Relaxed structures: P-3m1 CaMg2Sb2(10-11) on P63/mmc WSe2(0001)

3 cells of CaMg2Sb2(10-11) on 13 of WSe2(0001), with [11-2-3] along [5-4-10]; the film is strained by +4.8% and −2.0% in the plane and −0.5% along its normal. The learned potential PET-MAD placed the film on the substrate, for up to three pairs of terminations. DFT then relaxed up to 6 Å on each side of the interface, with the rest of the substrate held and the rest of the film rigid, and the same atoms of each slab alone.

The interface (21 Ca, 42 Mg, 42 Sb, 104 Se and 52 W atoms), relaxed in r2SCAN+rVV10:
261
Lattice="-1.6497 8.5719 0 -13.1973 -5.7146 0 0 0 64" pbc="T T F"
Se -11.541 -4.769 7.695
Se -13.191 -1.912 7.695
Se -9.892 -1.912 7.695
Se -6.592 -1.912 7.695
Se -11.541 0.946 7.695
Se -8.242 0.946 7.695
Se -4.943 0.946 7.695
Se -1.643 0.946 7.695
Se -9.892 3.803 7.695
Se -6.592 3.803 7.695
Se -3.293 3.803 7.695
Se -4.943 6.66 7.695
Se -1.643 6.66 7.695
W -13.194 -3.817 9.358
W -9.894 -3.816 9.358
W -11.544 -0.959 9.358
W -8.245 -0.959 9.358
W -4.945 -0.959 9.358
W -13.194 1.898 9.358
W -9.894 1.898 9.358
W -6.595 1.898 9.358
W -3.296 1.898 9.358
W -8.245 4.755 9.358
W -4.945 4.755 9.358
W -1.646 4.755 9.358
W -3.296 7.613 9.358
Se -11.544 -4.769 11.019
Se -13.193 -1.912 11.019
Se -9.894 -1.912 11.019
Se -6.595 -1.912 11.019
Se -11.544 0.945 11.019
Se -8.245 0.945 11.019
Se -4.945 0.945 11.019
Se -1.646 0.945 11.019
Se -9.894 3.802 11.019
Se -6.595 3.802 11.019
Se -3.296 3.802 11.019
Se -4.945 6.66 11.019
Se -1.646 6.66 11.019
Se -13.197 -3.81 14.335
Se -9.898 -3.81 14.335
Se -11.548 -0.952 14.335
Se -8.248 -0.952 14.335
Se -4.949 -0.952 14.335
Se -13.197 1.905 14.335
Se -9.898 1.905 14.335
Se -6.599 1.905 14.335
Se -3.299 1.905 14.335
Se -8.248 4.762 14.335
Se -4.949 4.762 14.335
Se -1.65 4.762 14.335
Se -3.299 7.619 14.335
W -11.548 -4.762 16.001
W -13.197 -1.905 16.001
W -9.898 -1.905 16.001
W -6.599 -1.905 16.001
W -11.548 0.952 16.001
W -8.248 0.952 16.001
W -4.949 0.952 16.001
W -1.65 0.952 16.001
W -9.898 3.81 16.001
W -6.599 3.81 16.001
W -3.299 3.81 16.001
W -4.949 6.667 16.001
W -1.65 6.667 16.001
Se -13.197 -3.81 17.667
Se -9.898 -3.81 17.667
Se -11.548 -0.952 17.667
Se -8.248 -0.952 17.667
Se -4.949 -0.952 17.667
Se -13.197 1.905 17.667
Se -9.898 1.905 17.667
Se -6.599 1.905 17.667
Se -3.299 1.905 17.667
Se -8.248 4.762 17.667
Se -4.949 4.762 17.667
Se -1.65 4.762 17.667
Se -3.299 7.619 17.667
Se -11.548 -4.762 20.877
Se -13.197 -1.905 20.877
Se -9.898 -1.905 20.877
Se -6.599 -1.905 20.877
Se -11.548 0.952 20.877
Se -8.248 0.952 20.877
Se -4.949 0.952 20.877
Se -1.65 0.952 20.877
Se -9.898 3.81 20.877
Se -6.599 3.81 20.877
Se -3.299 3.81 20.877
Se -4.949 6.667 20.877
Se -1.65 6.667 20.877
W -13.197 -3.81 22.543
W -9.898 -3.81 22.543
W -11.548 -0.952 22.543
W -8.248 -0.952 22.543
W -4.949 -0.952 22.543
W -13.197 1.905 22.543
W -9.898 1.905 22.543
W -6.599 1.905 22.543
W -3.299 1.905 22.543
W -8.248 4.762 22.543
W -4.949 4.762 22.543
W -1.65 4.762 22.543
W -3.299 7.619 22.543
Se -11.548 -4.762 24.209
Se -13.197 -1.905 24.209
Se -9.898 -1.905 24.209
Se -6.599 -1.905 24.209
Se -11.548 0.952 24.209
Se -8.248 0.952 24.209
Se -4.949 0.952 24.209
Se -1.65 0.952 24.209
Se -9.898 3.81 24.209
Se -6.599 3.81 24.209
Se -3.299 3.81 24.209
Se -4.949 6.667 24.209
Se -1.65 6.667 24.209
Se -8.233 -0.97 27.44
Se -3.284 1.889 27.443
Se -13.168 -3.822 27.463
Se -9.882 -3.832 27.471
Se -11.536 -0.963 27.477
Se -4.92 -0.973 27.46
Se -13.185 1.89 27.471
Se -9.884 1.891 27.463
Se -6.58 1.889 27.474
Se -8.23 4.739 27.454
Se -4.934 4.748 27.462
Se -1.622 4.743 27.479
Se -3.275 7.59 27.462
W -11.531 -4.784 29.142
W -13.176 -1.931 29.149
W -9.871 -1.92 29.121
W -6.582 -1.925 29.109
W -8.239 0.924 29.122
W -4.919 0.928 29.125
W -1.632 0.933 29.105
W -11.532 0.952 29.136
W -9.873 3.794 29.132
W -6.583 3.806 29.134
W -3.288 3.789 29.12
W -4.925 6.645 29.136
W -1.631 6.651 29.143
Se -13.19 -3.848 30.798
Se -9.871 -3.822 30.81
Se -11.51 -0.952 30.799
Se -8.221 -0.98 30.762
Se -4.933 -0.98 30.802
Se -13.184 1.89 30.815
Se -9.872 1.89 30.808
Se -6.578 1.883 30.787
Se -3.271 1.885 30.762
Se -4.93 4.742 30.809
Se -1.637 4.729 30.812
Se -8.232 4.757 30.798
Se -3.282 7.614 30.803
Mg -6.407 1.667 33.632
Mg -10.813 -0.28 33.672
Mg -1.99 3.588 33.684
Sb -12.406 -2.512 34.202
Sb -8.003 -0.585 34.196
Sb -3.597 1.32 34.192
Ca -9.132 -3.569 34.561
Ca -4.728 -1.647 34.558
Ca -0.331 0.247 34.588
Sb -11.954 2.077 34.662
Sb -7.558 3.996 34.683
Sb -3.17 5.906 34.692
Mg -13.569 -0.117 35.549
Mg -9.17 1.787 35.539
Mg -4.779 3.691 35.541
Mg -12.162 -2.845 37.006
Mg -7.761 -0.936 37.004
Mg -3.364 0.965 37.002
Sb -9.35 -3.195 37.702
Sb -4.953 -1.29 37.704
Sb -0.552 0.614 37.712
Ca -12.128 2.391 37.981
Ca -7.732 4.298 37.982
Ca -3.338 6.203 37.986
Sb -13.31 -0.555 38.353
Sb -8.913 1.35 38.351
Sb -4.511 3.253 38.351
Mg -10.511 -0.892 39.059
Mg -6.112 1.013 39.059
Mg -1.713 2.918 39.059
Mg -9.109 -3.585 40.503
Mg -4.71 -1.68 40.503
Mg -0.31 0.225 40.503
Sb -12.35 2.746 41.231
Sb -7.95 4.651 41.231
Sb -3.551 6.556 41.231
Ca -13.504 -0.23 41.547
Ca -9.105 1.675 41.547
Ca -4.706 3.58 41.547
Sb -10.263 -1.298 41.865
Sb -5.863 0.607 41.865
Sb -1.464 2.512 41.865
Mg -11.856 -3.537 42.594
Mg -7.457 -1.632 42.594
Mg -3.057 0.273 42.594
Mg -12.103 2.342 44.038
Mg -7.704 4.247 44.038
Mg -3.304 6.152 44.038
Sb -13.694 0.101 44.767
Sb -9.295 2.006 44.767
Sb -4.896 3.91 44.767
Ca -10.449 -0.971 45.083
Ca -6.05 0.934 45.083
Ca -1.651 2.839 45.083
Sb -11.607 -3.943 45.4
Sb -7.208 -2.038 45.4
Sb -2.809 -0.133 45.4
Mg -10.451 4.294 46.13
Mg -6.052 6.199 46.13
Mg -1.652 8.104 46.13
Mg -13.447 -0.304 47.574
Mg -9.048 1.601 47.574
Mg -4.649 3.506 47.574
Sb -10.639 -0.64 48.302
Sb -6.24 1.265 48.302
Sb -1.841 3.17 48.302
Ca -11.793 -3.616 48.618
Ca -7.394 -1.711 48.618
Ca -2.995 0.194 48.618
Sb -14.601 1.984 48.936
Sb -10.202 3.889 48.936
Sb -5.803 5.793 48.936
Mg -11.795 1.649 49.666
Mg -7.396 3.554 49.666
Mg -2.997 5.459 49.666
Mg -10.392 -1.044 51.11
Mg -5.993 0.861 51.11
Mg -1.594 2.766 51.11
Sb -11.984 -3.285 51.838
Sb -7.585 -1.38 51.838
Sb -3.185 0.525 51.838
Ca -10.411 4.241 52.183
Ca -6.012 6.146 52.183
Ca -1.613 8.051 52.183
Sb -11.542 1.251 52.46
Sb -7.143 3.155 52.46
Sb -2.744 5.06 52.46
Mg -13.121 -1.01 53.215
Mg -8.722 0.895 53.215
Mg -4.323 2.8 53.215
Mg -11.719 -3.731 54.623
Mg -7.319 -1.826 54.623
Mg -2.92 0.079 54.623
Sb -10.593 4.552 55.457
Sb -6.194 6.457 55.457
Sb -1.795 8.362 55.457
Ca -11.77 1.634 55.567
Ca -7.371 3.538 55.567
Ca -2.972 5.443 55.567
Sb -12.876 -1.325 56.053
Sb -8.477 0.58 56.053
Sb -4.078 2.485 56.053
Mg -10.085 -1.658 56.357
Mg -5.686 0.247 56.357
Mg -1.287 2.152 56.357

The strained slab of P-3m1 CaMg2Sb2(10-11) alone (21 Ca, 42 Mg and 42 Sb atoms), relaxed in r2SCAN+rVV10:
105
Lattice="-1.6497 8.5719 0 -13.1973 -5.7146 0 0 0 35.84" pbc="T T F"
Mg -10.772 -0.306 6.645
Mg -6.373 1.599 6.645
Mg -1.974 3.504 6.645
Sb -12.377 -2.548 6.938
Sb -7.978 -0.643 6.939
Sb -3.579 1.262 6.938
Ca -9.08 -3.606 7.446
Ca -4.682 -1.701 7.446
Ca -0.282 0.204 7.446
Sb -11.929 2.056 7.539
Sb -7.53 3.961 7.539
Sb -3.131 5.866 7.539
Mg -13.544 -0.144 8.384
Mg -9.145 1.76 8.384
Mg -4.746 3.665 8.384
Mg -12.133 -2.865 9.781
Mg -7.734 -0.96 9.781
Mg -3.335 0.945 9.781
Sb -9.325 -3.21 10.538
Sb -4.926 -1.305 10.538
Sb -0.527 0.6 10.538
Ca -12.101 2.367 10.82
Ca -7.701 4.272 10.82
Ca -3.303 6.177 10.82
Sb -13.275 -0.59 11.176
Sb -8.876 1.315 11.176
Sb -4.477 3.22 11.176
Mg -10.481 -0.918 11.884
Mg -6.082 0.987 11.884
Mg -1.683 2.892 11.884
Mg -9.079 -3.611 13.328
Mg -4.68 -1.706 13.328
Mg -0.281 0.199 13.328
Sb -12.32 2.72 14.056
Sb -7.921 4.625 14.056
Sb -3.522 6.53 14.056
Ca -13.474 -0.256 14.372
Ca -9.075 1.649 14.372
Ca -4.676 3.554 14.372
Sb -10.233 -1.324 14.69
Sb -5.834 0.581 14.69
Sb -1.435 2.486 14.69
Mg -11.826 -3.563 15.42
Mg -7.427 -1.658 15.42
Mg -3.028 0.247 15.42
Mg -12.073 2.316 16.864
Mg -7.674 4.221 16.864
Mg -3.275 6.126 16.864
Sb -13.664 0.075 17.592
Sb -9.265 1.98 17.592
Sb -4.866 3.885 17.592
Ca -10.419 -0.996 17.908
Ca -6.02 0.908 17.908
Ca -1.621 2.813 17.908
Sb -11.577 -3.969 18.226
Sb -7.178 -2.064 18.226
Sb -2.779 -0.159 18.226
Mg -10.421 4.268 18.955
Mg -6.022 6.173 18.955
Mg -1.623 8.078 18.955
Mg -13.417 -0.329 20.399
Mg -9.018 1.575 20.399
Mg -4.619 3.48 20.399
Sb -10.609 -0.666 21.128
Sb -6.21 1.239 21.128
Sb -1.811 3.144 21.128
Ca -11.764 -3.642 21.443
Ca -7.365 -1.737 21.443
Ca -2.966 0.168 21.443
Sb -14.571 1.958 21.761
Sb -10.172 3.863 21.761
Sb -5.773 5.768 21.761
Mg -11.765 1.623 22.491
Mg -7.366 3.528 22.491
Mg -2.967 5.433 22.491
Mg -10.363 -1.07 23.935
Mg -5.963 0.835 23.935
Mg -1.564 2.74 23.935
Sb -11.954 -3.311 24.663
Sb -7.555 -1.406 24.663
Sb -3.156 0.499 24.663
Ca -10.381 4.215 25.008
Ca -5.982 6.12 25.008
Ca -1.583 8.025 25.008
Sb -11.512 1.225 25.285
Sb -7.113 3.13 25.285
Sb -2.714 5.034 25.285
Mg -13.092 -1.036 26.04
Mg -8.693 0.869 26.04
Mg -4.293 2.774 26.04
Mg -11.689 -3.757 27.448
Mg -7.29 -1.852 27.448
Mg -2.89 0.053 27.448
Sb -10.563 4.526 28.282
Sb -6.164 6.431 28.282
Sb -1.765 8.336 28.282
Ca -11.741 1.608 28.392
Ca -7.342 3.512 28.392
Ca -2.942 5.417 28.392
Sb -12.846 -1.351 28.878
Sb -8.447 0.554 28.878
Sb -4.048 2.459 28.878
Mg -10.055 -1.684 29.182
Mg -5.656 0.221 29.182
Mg -1.257 2.126 29.182
